Relaxed surfaces of CaCu4P2 (R-3m)

Miller indices refer to the conventional cell with roughly a = 4.0 Å, c = 22.1 Å. A slab's termination, or an adsorbate's site, needn't be the most stable one. Unless it was free, the lattice is the bulk crystal's, which may come from another functional.

A (0001) slab (2 Ca, 8 Cu and 4 P atoms), relaxed in r2SCAN:
14
Lattice="3.9947 0 0 -1.9974 3.4595 0 0 0 28.9344" pbc="T T F"
Cu 0 0 7.914
Cu 0 2.306 8.514
P 1.997 1.153 8.631
Ca 0 0 10.805
P 0 2.306 12.597
Cu 1.997 1.153 12.965
Cu 0 0 14.007
Cu 0 2.306 14.927
Cu 1.997 1.153 15.969
P 0 0 16.338
Ca 0 2.306 18.129
P 1.997 1.153 20.303
Cu 0 0 20.421
Cu 0 2.306 21.02

A (0001) slab (4 Ca, 16 Cu and 8 P atoms), relaxed in r2SCAN with the first 10 atoms held:
28
Lattice="3.9947 0 0 0 6.919 0 0 0 29.9292" pbc="T T F"
Cu 1.997 1.153 12.777
Cu 0 4.613 12.777
P 0 0 13.082
P 1.997 3.46 13.082
Ca 0 2.306 14.965
Ca 1.997 5.766 14.965
P 1.997 1.153 16.847
P 0 4.613 16.847
Cu 0 0 17.152
Cu 1.997 3.46 17.152
Ca 0 0.085 7.794
P 1.997 5.743 9.335
P 0 2.324 9.452
Cu 0 4.609 9.62
Cu 1.997 1.15 9.736
Cu 1.997 3.444 10.672
Cu 0 0.032 10.775
Cu 1.997 5.745 11.715
Cu 0 2.335 11.779
Cu 0 2.327 18.214
Cu 1.997 5.737 18.15
Cu 1.997 1.121 19.154
Cu 0 4.628 19.258
Cu 0 0.003 20.193
Cu 1.997 3.463 20.309
P 1.997 5.749 20.477
P 0 2.329 20.594
Ca 1.997 1.068 22.135

A (10-14) slab (4 Ca, 16 Cu and 8 P atoms), relaxed in r2SCAN with the first 10 atoms held:
28
Lattice="3.9947 0 0 0 8.7663 0 0 0 26.3303" pbc="T T F"
P 1.997 2.918 11.704
Ca 0 5.126 11.694
P 1.997 7.333 11.684
Cu 0 8.2 12.504
Cu 1.997 0.926 12.937
Cu 0 2.379 13.394
Cu 1.997 3.872 13.826
P 0 0.387 14.626
P 0 4.738 14.646
Ca 1.997 6.946 14.636
Cu 0 7.482 7.87
Cu 1.997 0.155 8.161
P 0 1.052 8.547
Ca 1.997 3.359 8.661
P 0 5.434 8.709
Cu 1.997 6.425 9.412
Cu 0 7.961 10.159
Cu 1.997 0.629 10.548
Cu 0 2.047 10.809
Cu 1.997 1.259 15.521
Cu 0 2.676 15.782
Cu 1.997 4.111 16.171
Cu 0 5.647 16.918
P 1.997 6.637 17.622
Ca 0 8.712 17.669
P 1.997 2.253 17.783
Cu 0 3.151 18.169
Cu 1.997 4.59 18.46

A (10-17) slab (5 Ca, 20 Cu and 10 P atoms), relaxed in r2SCAN with the first 9 atoms held:
35
Lattice="3.9947 0 0 -1.9974 10.9878 0 0 0 25.6096" pbc="T T F"
P 1.997 9.685 11.058
P 1.997 5.488 12.204
Cu 0 0.184 12.847
Ca 0 3.363 12.805
Cu 0 6.542 12.762
Cu 1.997 8.096 12.779
Cu 0 9.618 12.831
P 1.997 1.239 13.405
P 0 8.029 14.551
P 1.997 0.49 7.588
Ca 1.997 9.393 7.997
Cu 0 1.422 8.054
Cu 1.997 2.86 8.212
Cu 1.997 6.062 8.339
Cu 0 4.631 8.352
P 0 7.095 8.488
P 0 2.962 9.832
Cu 1.997 4.169 10.268
Cu 0 8.629 10.404
Ca 1.997 0.81 10.466
Cu 0 5.754 10.496
Cu 1.997 7.192 10.53
Cu 0 0.972 15.113
Ca 1.997 5.916 15.144
Cu 0 10.523 15.08
Cu 1.997 9.085 15.206
Cu 1.997 2.557 15.341
P 0 3.764 15.777
P 1.997 10.619 17.122
Cu 1.997 0.665 17.271
Cu 0 2.095 17.258
Cu 1.997 3.866 17.398
Cu 0 5.304 17.555
Ca 0 8.321 17.612
P 1.997 6.236 18.021

A (10-11) slab (4 Ca, 16 Cu and 8 P atoms), relaxed in r2SCAN:
28
Lattice="3.9947 0 0 -1.9974 7.5433 0 0 0 29.1661" pbc="T T F"
Cu 1.997 4.83 7.995
P 0 5.62 8.402
Cu 0 3.428 9.127
Ca 0 0.051 9.318
P 1.997 2.065 10.076
Cu 1.997 4.306 10.359
Cu 0 5.702 10.776
Cu 0 2.579 11.413
P 1.997 6.06 11.946
Cu 1.997 3.676 12.652
Ca 1.997 0.574 12.789
Cu 0 4.949 13.324
P 0 2.588 13.739
Cu 1.997 6.163 14.214
Cu 1.997 2.966 14.952
P 0 6.541 15.427
Cu 0 4.181 15.842
Ca 0 1.013 16.377
Cu 1.997 5.454 16.514
P 1.997 3.07 17.22
Cu 0 6.551 17.753
Cu 0 3.428 18.39
Cu 1.997 4.824 18.807
P 1.997 7.065 19.09
Ca 1.997 1.536 19.848
Cu 0 5.701 20.039
P 0 3.51 20.764
Cu 1.997 4.3 21.171

A (1 0 -1 10) slab (6 Ca, 24 Cu and 12 P atoms), relaxed in r2SCAN with the first 18 atoms held:
42
Lattice="3.9947 0 0 0 13.7314 0 0 0 26.3204" pbc="T T F"
Cu 1.997 5.372 11.177
P 0 1.195 11.266
P 1.997 8.04 11.298
Cu 0 3.864 11.387
Cu 1.997 2.329 11.636
Ca 1.997 12.936 12.221
Cu 1.997 9.812 12.806
P 1.997 4.101 13.144
Cu 0 8.277 13.056
P 0 10.946 13.176
Cu 1.997 6.769 13.265
Cu 0 5.235 13.514
Ca 0 2.11 14.099
Cu 0 12.717 14.685
Cu 1.997 11.183 14.934
P 0 7.006 15.023
P 1.997 0.12 15.054
Cu 0 9.674 15.143
P 0 9.165 7.649
Cu 1.997 10.169 7.871
Cu 0 11.526 8.041
Ca 1.997 7.177 8.413
P 1.997 12.297 9.082
Cu 1.997 3.872 9.237
P 0 5.023 9.293
Cu 0 2.505 9.368
Cu 1.997 1.065 9.462
Cu 0 13.365 9.609
Ca 0 10.019 10.404
Cu 0 6.86 10.885
Cu 1.997 8.186 15.435
Ca 1.997 5.027 15.917
Cu 1.997 1.682 16.711
Cu 0 0.25 16.859
P 1.997 10.023 17.028
Cu 1.997 12.542 16.952
Cu 0 11.174 17.083
P 0 2.75 17.239
Ca 0 7.869 17.908
Cu 1.997 3.521 18.279
Cu 0 4.877 18.45
P 1.997 5.882 18.671
